Relaxed structures from a DFT study of these cases:
- bis(ethylcyclopentadienyl)ruthenium adsorbed on bare WC(0001), ending in W
- the reaction Ru(EtCp)2 → C14H17Ru* + H* (by C-H scission; Ru(EtCp)2 = bis(ethylcyclopentadienyl)ruthenium) on bare WC(0001), ending in W

They can include metastable forms and reference structures, such as a clean host or a free molecule. Learned potentials proposed many of the starting structures, and made any amorphous part.

A slab (C50H18RuW48), relaxed in r2SCAN+rVV10 with the first 36 atoms held:
117
Lattice="10.0706 0 0 -5.0353 8.7213 0 0 0 30" pbc="T T F"
W 0 0 6
W 5.035 0 6
W 2.518 1.454 6
W 7.553 1.454 6
W 0 2.907 6
W 5.035 2.907 6
W -2.518 4.361 6
W 2.518 4.361 6
W 0 5.814 6
W 5.035 5.814 6
W -2.518 7.268 6
W 2.518 7.268 6
C 1.678 0 7.416
C 6.714 0 7.416
C -0.839 1.454 7.416
C 4.196 1.454 7.416
C 1.678 2.907 7.416
C 6.714 2.907 7.416
C -0.839 4.361 7.416
C 4.196 4.361 7.416
C -3.357 5.814 7.416
C 1.678 5.814 7.416
C -0.839 7.268 7.416
C 4.196 7.268 7.416
W 0 0 8.833
W 5.035 0 8.833
W 2.518 1.454 8.833
W 7.553 1.454 8.833
W 0 2.907 8.833
W 5.035 2.907 8.833
W -2.518 4.361 8.833
W 2.518 4.361 8.833
W 0 5.814 8.833
W 5.035 5.814 8.833
W -2.518 7.268 8.833
W 2.518 7.268 8.833
C 6.712 0.001 10.253
C -0.84 1.454 10.253
C 4.197 1.453 10.253
C 1.678 2.907 10.252
C 6.714 2.908 10.254
C -0.839 4.363 10.254
C 4.197 4.36 10.252
C -3.355 5.815 10.254
C 1.677 5.814 10.253
C -0.84 7.267 10.257
C 4.196 7.268 10.252
C -3.356 8.72 10.253
W 0 0 11.667
W 5.035 0.001 11.67
W 2.519 1.45 11.667
W 7.551 1.454 11.669
W -0.001 2.909 11.667
W 5.036 2.906 11.669
W -2.515 4.365 11.671
W 2.517 4.361 11.667
W 0 5.813 11.672
W 5.037 5.815 11.667
W -2.519 7.267 11.672
W 2.514 7.267 11.667
C 4.197 1.448 13.106
C 9.228 1.456 13.101
C 1.676 2.909 13.094
C 6.715 2.909 13.102
C -0.832 4.37 13.113
C 4.199 4.359 13.1
C -3.352 5.826 13.113
C 1.671 5.812 13.108
C -0.846 7.254 13.115
C 4.198 7.267 13.094
C -3.355 8.715 13.108
C 1.673 8.72 13.107
W -0.002 0.009 14.449
W 2.496 1.478 14.445
W 2.548 7.261 14.445
W 7.551 1.448 14.462
W -0.006 2.904 14.452
W 5.031 2.904 14.458
W 7.541 4.339 14.451
W 2.527 4.364 14.45
W 0.005 5.816 14.509
W 5.035 5.808 14.451
W -2.519 7.274 14.509
W -0.001 8.72 14.48
C -0.77 7.388 16.29
H -0.193 8.395 16.45
C -0.109 6.19 16.932
C -2.151 7.362 16.904
H -2.818 8.212 16.93
H 0.957 6.016 16.954
H 5.978 5.049 17.497
H 7.265 0.683 17.589
H 7.418 2.434 17.616
C -1.085 5.465 17.7
C -2.321 6.163 17.692
H 5.033 1.859 17.763
H 5.199 7.383 17.751
C 7.118 1.57 18.214
H -0.905 4.509 18.169
C 6.454 5.689 18.259
C 5.666 1.702 18.648
C 5.493 6.81 18.635
Ru -0.787 7.412 18.616
H 7.792 1.496 19.071
H 6.66 5.043 19.119
H 4.581 6.401 19.073
H 5.543 2.606 19.259
C 5.153 0.534 19.433
H -4.12 7.495 19.353
H 1.898 7.916 19.648
H 2.998 1.057 19.747
C 3.813 0.367 19.918
C 0.859 8.11 19.869
C -0.001 7.264 20.632
C -1.295 7.874 20.666
H 0.276 6.332 21.101
H -2.168 7.485 21.168

A slab (C50H18RuW48), relaxed in r2SCAN+rVV10 with the first 36 atoms held:
117
Lattice="10.0706 0 0 -5.0353 8.7213 0 0 0 30" pbc="T T F"
W 0 0 6
W 5.035 0 6
W 2.518 1.454 6
W 7.553 1.454 6
W 0 2.907 6
W 5.035 2.907 6
W -2.518 4.361 6
W 2.518 4.361 6
W 0 5.814 6
W 5.035 5.814 6
W -2.518 7.268 6
W 2.518 7.268 6
C 1.678 0 7.416
C 6.714 0 7.416
C -0.839 1.454 7.416
C 4.196 1.454 7.416
C 1.678 2.907 7.416
C 6.714 2.907 7.416
C -0.839 4.361 7.416
C 4.196 4.361 7.416
C -3.357 5.814 7.416
C 1.678 5.814 7.416
C -0.839 7.268 7.416
C 4.196 7.268 7.416
W 0 0 8.833
W 5.035 0 8.833
W 2.518 1.454 8.833
W 7.553 1.454 8.833
W 0 2.907 8.833
W 5.035 2.907 8.833
W -2.518 4.361 8.833
W 2.518 4.361 8.833
W 0 5.814 8.833
W 5.035 5.814 8.833
W -2.518 7.268 8.833
W 2.518 7.268 8.833
C 1.679 0 10.252
C -0.838 1.455 10.253
C 4.198 1.452 10.254
C 1.68 2.912 10.257
C 6.712 2.908 10.252
C -0.835 4.365 10.257
C 4.192 4.362 10.258
C 1.679 5.814 10.267
C 6.711 5.815 10.253
C -0.836 7.265 10.258
C 4.194 7.266 10.26
C 1.678 8.717 10.259
W 0.001 -0.001 11.66
W 2.517 1.457 11.66
W 7.552 1.455 11.658
W 0.001 2.909 11.663
W 5.032 2.905 11.662
W -2.515 4.362 11.658
W 2.514 4.365 11.683
W 0.007 5.814 11.682
W 5.031 5.814 11.672
W -2.518 7.266 11.662
W 2.518 7.267 11.686
W 0.003 8.718 11.672
C 6.709 0.008 13.118
C 4.196 1.443 13.096
C -0.841 1.456 13.082
C 1.678 2.915 13.111
C 6.706 2.907 13.083
C -0.833 4.368 13.107
C 4.185 4.363 13.116
C 6.708 5.812 13.091
C -0.832 7.261 13.115
C 4.207 7.268 13.123
C -3.354 8.718 13.084
C 1.677 5.807 13.169
W 2.533 1.421 14.427
W 7.559 1.494 14.448
W 5.027 2.906 14.446
W 7.515 4.359 14.422
W -2.51 7.265 14.443
W 0.016 0.024 14.456
W -0.006 2.913 14.487
W 2.536 4.329 14.521
W -0.037 5.813 14.522
W 5.072 5.761 14.467
W 2.558 7.342 14.508
W -0.046 8.718 14.467
C 7.471 0.042 16.281
H -0.151 2.78 16.328
C 3.762 8.054 16.27
H 9.66 0.076 16.435
C 0.509 3.862 16.443
H 7.599 1.17 16.454
H 5.363 5.742 16.846
Ru 1.753 5.931 16.834
H 2.493 2.933 16.956
H -1.203 5.228 17.002
C 1.755 3.687 17.196
C -0.199 4.887 17.22
C 3.687 7 17.318
C 1.64 8.088 17.35
H -3.694 7.892 17.576
C 4.926 6.272 17.725
H 0.713 8.506 17.727
C 2.556 7.317 18.147
C -4.053 7.167 18.312
H 4.304 3.356 18.421
C 1.712 4.389 18.435
C 0.503 5.154 18.431
H 4.681 5.468 18.42
H -3.196 6.566 18.626
H 3.262 2.142 19.154
H 0.147 5.784 19.236
H 2.436 7.06 19.192
H -4.426 7.715 19.181
C 3.718 3.121 19.313
C 2.654 4.181 19.583
H 3.128 5.125 19.87
H 4.405 3.041 20.157
H 2.058 3.882 20.453

A slab (C50H18RuW48), relaxed in r2SCAN+rVV10 with the first 36 atoms held:
117
Lattice="10.0706 0 0 -5.0353 8.7213 0 0 0 30" pbc="T T F"
W 0 0 6
W 5.035 0 6
W 2.518 1.454 6
W 7.553 1.454 6
W 0 2.907 6
W 5.035 2.907 6
W -2.518 4.361 6
W 2.518 4.361 6
W 0 5.814 6
W 5.035 5.814 6
W -2.518 7.268 6
W 2.518 7.268 6
C 1.678 0 7.416
C 6.714 0 7.416
C -0.839 1.454 7.416
C 4.196 1.454 7.416
C 1.678 2.907 7.416
C 6.714 2.907 7.416
C -0.839 4.361 7.416
C 4.196 4.361 7.416
C -3.357 5.814 7.416
C 1.678 5.814 7.416
C -0.839 7.268 7.416
C 4.196 7.268 7.416
W 0 0 8.833
W 5.035 0 8.833
W 2.518 1.454 8.833
W 7.553 1.454 8.833
W 0 2.907 8.833
W 5.035 2.907 8.833
W -2.518 4.361 8.833
W 2.518 4.361 8.833
W 0 5.814 8.833
W 5.035 5.814 8.833
W -2.518 7.268 8.833
W 2.518 7.268 8.833
C 1.679 0 10.252
C 6.713 0 10.251
C -0.839 1.453 10.251
C 4.198 1.456 10.254
C 1.678 2.907 10.252
C 6.714 2.908 10.255
C -0.842 4.361 10.253
C 4.197 4.361 10.256
C -3.357 5.814 10.256
C 1.677 5.814 10.251
C -0.84 7.268 10.253
C 4.198 7.265 10.253
W 5.035 0.002 11.668
W 2.519 1.455 11.668
W 7.553 1.454 11.667
W -0.002 2.907 11.666
W 5.036 2.909 11.672
W 2.518 4.361 11.668
W 7.551 4.361 11.673
W -0.003 5.815 11.668
W 5.037 5.813 11.673
W -2.519 7.266 11.672
W 2.518 7.266 11.666
W -5.033 8.719 11.667
C 1.682 0.005 13.101
C -0.835 1.448 13.095
C 4.202 1.465 13.104
C 1.676 2.906 13.096
C 6.722 2.907 13.113
C -0.852 4.362 13.105
C 4.193 4.368 13.114
C 1.672 5.814 13.095
C 6.712 5.812 13.124
C -0.839 7.273 13.102
C 4.204 7.257 13.104
C 1.678 8.717 13.093
W 7.566 1.42 14.447
W 0.001 2.905 14.449
W 2.484 4.356 14.448
W 2.515 7.268 14.447
W 0.001 0.001 14.451
W 5.041 0.005 14.457
W 2.521 1.461 14.459
W 5.042 2.918 14.482
W -2.51 4.354 14.502
W 0 5.816 14.452
W 5.027 5.819 14.503
W -2.506 7.294 14.456
C 5.827 4.264 16.345
H 5.246 3.272 16.481
H 7.905 3.475 16.923
C 7.209 4.304 16.929
C 5.179 5.478 16.94
H 4.113 5.667 16.938
H 6.917 1.387 17.429
H -0.75 6.304 17.398
C -2.68 5.518 17.685
C 6.159 6.223 17.68
H -4.093 7.189 18.126
H 2.633 8.656 18.084
C -1.37 5.964 18.244
H 5.933 0.193 18.255
C 6.905 0.691 18.274
Ru 5.853 4.285 18.648
H -0.852 5.097 18.665
H -1.888 7.989 18.809
H 4.287 1.841 18.89
C -1.486 7.082 19.268
C 4.803 2.57 19.499
C 7.157 1.418 19.589
H 8.167 1.839 19.593
H -0.508 7.328 19.685
C 6.184 2.517 19.881
H 3.217 4.104 19.875
C 4.237 3.777 20.012
H -2.147 6.796 20.09
H 7.126 0.697 20.416
C 6.456 3.699 20.643
C 5.257 4.477 20.723
H 7.411 3.955 21.078
H 5.142 5.423 21.229

A slab (C50H18RuW48), relaxed in r2SCAN+rVV10 with the first 36 atoms held:
117
Lattice="10.0706 0 0 -5.0353 8.7213 0 0 0 30" pbc="T T F"
W 0 0 6
W 5.035 0 6
W 2.518 1.454 6
W 7.553 1.454 6
W 0 2.907 6
W 5.035 2.907 6
W -2.518 4.361 6
W 2.518 4.361 6
W 0 5.814 6
W 5.035 5.814 6
W -2.518 7.268 6
W 2.518 7.268 6
C 1.678 0 7.416
C 6.714 0 7.416
C -0.839 1.454 7.416
C 4.196 1.454 7.416
C 1.678 2.907 7.416
C 6.714 2.907 7.416
C -0.839 4.361 7.416
C 4.196 4.361 7.416
C -3.357 5.814 7.416
C 1.678 5.814 7.416
C -0.839 7.268 7.416
C 4.196 7.268 7.416
W 0 0 8.833
W 5.035 0 8.833
W 2.518 1.454 8.833
W 7.553 1.454 8.833
W 0 2.907 8.833
W 5.035 2.907 8.833
W -2.518 4.361 8.833
W 2.518 4.361 8.833
W 0 5.814 8.833
W 5.035 5.814 8.833
W -2.518 7.268 8.833
W 2.518 7.268 8.833
C 1.679 0 10.252
C -0.838 1.455 10.253
C 4.198 1.451 10.254
C 1.68 2.912 10.257
C 6.712 2.908 10.251
C -0.835 4.365 10.257
C 4.192 4.362 10.258
C 1.679 5.815 10.267
C 6.711 5.815 10.253
C -0.836 7.265 10.258
C 4.194 7.266 10.26
C 1.678 8.717 10.259
W 0.001 -0.001 11.66
W 2.517 1.457 11.66
W 7.552 1.455 11.658
W 0.001 2.909 11.663
W 5.032 2.905 11.662
W -2.515 4.362 11.658
W 2.514 4.365 11.683
W 0.007 5.814 11.682
W 5.031 5.814 11.672
W -2.518 7.266 11.662
W 2.518 7.267 11.686
W 0.003 8.718 11.672
C 6.709 0.008 13.118
C 4.196 1.444 13.095
C -0.841 1.456 13.082
C 1.678 2.915 13.111
C 6.706 2.907 13.083
C -0.833 4.368 13.108
C 4.185 4.363 13.116
C 6.708 5.812 13.091
C -0.832 7.261 13.115
C 4.207 7.268 13.123
C -3.353 8.718 13.084
C 1.677 5.807 13.169
W 2.533 1.421 14.427
W 7.559 1.495 14.448
W 5.027 2.906 14.446
W 7.516 4.359 14.421
W -2.51 7.265 14.443
W 0.016 0.024 14.456
W -0.006 2.913 14.487
W 2.536 4.329 14.521
W -0.038 5.813 14.523
W 5.073 5.761 14.468
W 2.558 7.342 14.508
W -0.046 8.719 14.467
C 7.468 0.045 16.282
H -0.145 2.785 16.331
C 3.758 8.057 16.269
H 9.657 0.078 16.436
C 0.51 3.866 16.442
H 7.595 1.174 16.453
H 5.374 5.768 16.826
Ru 1.751 5.935 16.833
H 2.496 2.938 16.956
H -1.206 5.227 17.004
C 1.759 3.693 17.195
C -0.199 4.89 17.22
C 3.683 6.999 17.313
C 1.638 8.092 17.351
H -3.717 7.913 17.618
C 4.923 6.271 17.714
H 0.712 8.51 17.73
C 2.554 7.317 18.146
C -4.067 7.161 18.33
H 4.296 3.336 18.427
C 1.713 4.395 18.434
C 0.503 5.157 18.431
H 4.682 5.447 18.386
H -3.203 6.562 18.627
H 3.243 2.141 19.174
H 0.146 5.786 19.236
H 2.434 7.061 19.191
H 5.622 7.677 19.215
C 3.709 3.117 19.322
C 2.656 4.19 19.582
H 3.142 5.133 19.856
H 4.397 3.039 20.165
H 2.06 3.908 20.457

A slab (C50H18RuW48), relaxed in r2SCAN+rVV10 with the first 36 atoms held:
117
Lattice="10.0706 0 0 -5.0353 8.7213 0 0 0 30" pbc="T T F"
W 0 0 6
W 5.035 0 6
W 2.518 1.454 6
W 7.553 1.454 6
W 0 2.907 6
W 5.035 2.907 6
W -2.518 4.361 6
W 2.518 4.361 6
W 0 5.814 6
W 5.035 5.814 6
W -2.518 7.268 6
W 2.518 7.268 6
C 1.678 0 7.416
C 6.714 0 7.416
C -0.839 1.454 7.416
C 4.196 1.454 7.416
C 1.678 2.907 7.416
C 6.714 2.907 7.416
C -0.839 4.361 7.416
C 4.196 4.361 7.416
C -3.357 5.814 7.416
C 1.678 5.814 7.416
C -0.839 7.268 7.416
C 4.196 7.268 7.416
W 0 0 8.833
W 5.035 0 8.833
W 2.518 1.454 8.833
W 7.553 1.454 8.833
W 0 2.907 8.833
W 5.035 2.907 8.833
W -2.518 4.361 8.833
W 2.518 4.361 8.833
W 0 5.814 8.833
W 5.035 5.814 8.833
W -2.518 7.268 8.833
W 2.518 7.268 8.833
C 1.679 0 10.252
C 6.714 0.002 10.254
C 4.197 1.455 10.255
C 9.23 1.454 10.253
C 1.678 2.907 10.253
C 6.713 2.906 10.258
C -0.841 4.361 10.253
C 4.197 4.359 10.253
C -3.356 5.813 10.253
C 1.678 5.814 10.253
C -0.838 7.269 10.253
C 4.196 7.267 10.252
W 0 0 11.665
W 5.038 0.004 11.671
W 2.52 1.454 11.669
W 7.553 1.452 11.673
W -0.003 2.906 11.667
W 5.034 2.906 11.674
W -2.517 4.361 11.669
W 2.518 4.36 11.667
W -0.001 5.814 11.668
W 5.036 5.811 11.666
W -2.516 7.268 11.667
W 2.517 7.27 11.667
C 1.682 0 13.1
C 6.721 0.009 13.115
C 4.202 1.464 13.117
C 9.225 1.452 13.108
C 1.681 2.904 13.098
C 6.706 2.893 13.115
C -0.844 4.359 13.106
C 4.197 4.356 13.109
C 1.676 5.816 13.101
C 6.714 5.81 13.103
C -0.837 7.269 13.101
C 4.194 7.27 13.093
W 0.009 0.003 14.446
W 0.027 2.9 14.446
W 2.516 4.371 14.45
W 5.014 5.838 14.443
W 2.519 1.445 14.46
W 7.557 1.453 14.508
W 5.033 2.914 14.509
W 7.549 4.359 14.478
W -0.002 5.81 14.459
W -2.522 7.262 14.453
W 2.513 7.263 14.452
W -0.009 8.7 14.454
C 6.772 3.04 16.28
H 7.39 4.047 16.418
H 8.495 1.639 16.888
C 7.435 1.854 16.941
H 4.748 3.915 16.949
C 5.429 3.077 16.976
H 2.601 1.593 17.157
H 3.336 0.029 17.53
H 5.206 5.959 17.528
C 6.515 1.231 17.849
C 5.309 1.975 17.895
C 2.986 0.964 17.972
H -3.826 7.26 18.078
C 5.355 6.682 18.334
H 4.503 7.364 18.322
H 6.716 0.32 18.394
H -1.888 5.879 18.382
H 2.144 0.747 18.634
Ru 6.952 3.247 18.554
C 4.1 1.684 18.728
H 3.716 2.629 19.124
C -2.163 5.135 19.117
H -0.34 3.844 19.19
C -1.342 4.046 19.537
H 4.412 1.085 19.59
C 5.49 5.986 19.683
C 6.638 5.03 19.776
H 4.568 5.447 19.921
C 7.984 3.262 20.468
H 5.61 6.742 20.469
C 6.695 3.867 20.612
H 8.329 2.371 20.968
H 5.895 3.515 21.246

A slab (C50H18RuW48), relaxed in r2SCAN+rVV10 with the first 36 atoms held:
117
Lattice="10.0706 0 0 -5.0353 8.7213 0 0 0 30" pbc="T T F"
W 0 0 6
W 5.035 0 6
W 2.518 1.454 6
W 7.553 1.454 6
W 0 2.907 6
W 5.035 2.907 6
W -2.518 4.361 6
W 2.518 4.361 6
W 0 5.814 6
W 5.035 5.814 6
W -2.518 7.268 6
W 2.518 7.268 6
C 1.678 0 7.416
C 6.714 0 7.416
C -0.839 1.454 7.416
C 4.196 1.454 7.416
C 1.678 2.907 7.416
C 6.714 2.907 7.416
C -0.839 4.361 7.416
C 4.196 4.361 7.416
C -3.357 5.814 7.416
C 1.678 5.814 7.416
C -0.839 7.268 7.416
C 4.196 7.268 7.416
W 0 0 8.833
W 5.035 0 8.833
W 2.518 1.454 8.833
W 7.553 1.454 8.833
W 0 2.907 8.833
W 5.035 2.907 8.833
W -2.518 4.361 8.833
W 2.518 4.361 8.833
W 0 5.814 8.833
W 5.035 5.814 8.833
W -2.518 7.268 8.833
W 2.518 7.268 8.833
C 1.68 0 10.25
C -0.84 1.456 10.253
C 4.199 1.45 10.253
C 1.679 2.911 10.257
C 6.712 2.907 10.252
C -0.837 4.365 10.259
C 4.19 4.361 10.257
C 1.678 5.816 10.269
C 6.712 5.814 10.251
C -0.834 7.264 10.259
C 4.191 7.268 10.255
C 1.68 8.718 10.262
W 0 0 11.655
W 2.518 1.455 11.66
W 7.552 1.453 11.664
W 0.001 2.91 11.665
W 5.033 2.903 11.664
W -2.517 4.362 11.66
W 2.515 4.367 11.679
W 0.008 5.815 11.689
W 5.029 5.815 11.662
W -2.515 7.265 11.659
W 2.516 7.268 11.689
W 0.004 8.717 11.671
C 6.718 0 13.141
C 4.202 1.44 13.091
C -0.839 1.457 13.081
C 1.686 2.913 13.11
C 6.705 2.908 13.087
C -0.836 4.362 13.117
C 4.178 4.362 13.109
C 6.704 5.814 13.082
C -0.828 7.265 13.115
C 4.201 7.27 13.097
C -3.353 8.717 13.08
C 1.687 5.827 13.182
W 0.031 -0.001 14.426
W 2.536 1.426 14.426
W 5.024 2.922 14.439
W 7.501 4.36 14.431
W 5.039 5.823 14.438
W -2.529 7.256 14.436
W 7.591 1.491 14.473
W 0.008 2.895 14.477
W 2.535 4.335 14.521
W -0.06 5.803 14.526
W 2.597 7.34 14.535
W -0.056 8.699 14.487
C 7.164 0.23 16.299
C 0.571 4.046 16.319
H 7.362 1.391 16.425
H 0.223 2.902 16.4
H 4.861 0.448 16.458
H 2.84 3.652 16.506
H 4.987 8.512 16.601
C 1.96 4.25 16.846
C 0.744 8.582 16.753
Ru 1.419 6.42 16.995
H -1.238 5.085 17.208
C -0.171 4.914 17.275
C 2.944 8.168 17.289
C 4.409 8.381 17.533
H 4.594 5.316 17.807
H -0.883 1.763 18.01
H 4.56 3.57 17.951
H 4.859 7.49 17.979
C 0.75 8.126 18.098
C 1.946 4.703 18.207
C -0.372 0.885 18.412
H 0.698 1.107 18.449
C 2.112 7.861 18.414
C 4.446 4.498 18.517
C 0.595 5.083 18.469
H -0.106 8.043 18.753
C 3.076 4.586 19.18
H 5.245 4.532 19.259
H 9.341 0.721 19.431
H 0.224 5.472 19.408
H 2.486 7.531 19.375
H 2.905 3.686 19.785
H 3.042 5.424 19.883

A slab (C50H18RuW48), relaxed in r2SCAN+rVV10 with the first 36 atoms held:
117
Lattice="10.0706 0 0 -5.0353 8.7213 0 0 0 30" pbc="T T F"
W 0 0 6
W 5.035 0 6
W 2.518 1.454 6
W 7.553 1.454 6
W 0 2.907 6
W 5.035 2.907 6
W -2.518 4.361 6
W 2.518 4.361 6
W 0 5.814 6
W 5.035 5.814 6
W -2.518 7.268 6
W 2.518 7.268 6
C 1.678 0 7.416
C 6.714 0 7.416
C -0.839 1.454 7.416
C 4.196 1.454 7.416
C 1.678 2.907 7.416
C 6.714 2.907 7.416
C -0.839 4.361 7.416
C 4.196 4.361 7.416
C -3.357 5.814 7.416
C 1.678 5.814 7.416
C -0.839 7.268 7.416
C 4.196 7.268 7.416
W 0 0 8.833
W 5.035 0 8.833
W 2.518 1.454 8.833
W 7.553 1.454 8.833
W 0 2.907 8.833
W 5.035 2.907 8.833
W -2.518 4.361 8.833
W 2.518 4.361 8.833
W 0 5.814 8.833
W 5.035 5.814 8.833
W -2.518 7.268 8.833
W 2.518 7.268 8.833
C 1.677 0.003 10.252
C 6.714 -0.001 10.255
C -0.838 1.457 10.256
C 4.194 1.454 10.251
C 1.678 2.913 10.256
C 6.716 2.906 10.253
C -0.836 4.362 10.259
C 4.194 4.359 10.255
C 1.678 5.813 10.26
C 6.713 5.811 10.25
C -0.84 7.266 10.252
C 4.196 7.266 10.256
W 0.001 0.003 11.664
W 5.032 0.001 11.664
W 2.513 1.461 11.663
W 7.558 1.456 11.667
W 0.002 2.908 11.677
W 5.038 2.903 11.66
W -2.514 4.357 11.663
W 2.514 4.364 11.68
W 0.001 5.815 11.678
W 5.039 5.81 11.666
W -2.523 7.266 11.659
W 2.517 7.267 11.673
C 1.678 0.007 13.088
C 6.706 0.005 13.102
C 4.184 1.449 13.093
C -0.827 1.475 13.123
C 1.667 2.916 13.119
C 6.725 2.9 13.094
C -0.828 4.356 13.12
C 4.211 4.355 13.09
C 1.662 5.811 13.141
C 6.717 5.8 13.096
C -0.852 7.278 13.083
C 4.21 7.261 13.103
W 5.05 2.885 14.437
W -2.533 7.289 14.43
W -0.067 8.713 14.441
W 0.013 0.003 14.455
W 7.538 1.427 14.47
W 2.517 1.453 14.451
W 7.528 4.346 14.465
W 2.572 4.353 14.502
W 5.065 5.747 14.454
W -0.055 5.859 14.516
W 2.56 7.329 14.471
W 0.013 2.89 14.568
C -1.086 4.319 16.242
C 3.835 7.841 16.279
C 2.538 8.576 16.345
H 7.68 0.977 16.519
H -2.2 4.169 16.479
Ru 1.582 5.759 16.504
H 4.735 8.529 16.468
C -0.261 3.134 16.739
H 5.402 5.397 16.794
C -0.532 5.515 16.999
H 2.086 1.361 17.074
H -1.16 6.385 17.148
H -0.85 2.335 17.196
C 3.728 6.697 17.24
H 3.311 2.615 17.337
C 1.721 7.837 17.347
C 0.708 3.706 17.713
C 4.919 5.897 17.661
H -3.673 7.492 17.694
C 2.577 1.981 17.84
H 0.796 8.235 17.752
C 2.573 6.915 18.04
C 0.321 5.016 18.056
H 4.587 5.065 18.291
C 5.987 6.732 18.368
H 3.102 1.302 18.517
C 1.549 2.829 18.581
H -3.256 6.099 18.697
H 0.487 5.49 19.017
H 2.425 6.511 19.033
H 0.869 2.156 19.126
H 5.573 7.24 19.242
H 2.053 3.443 19.335
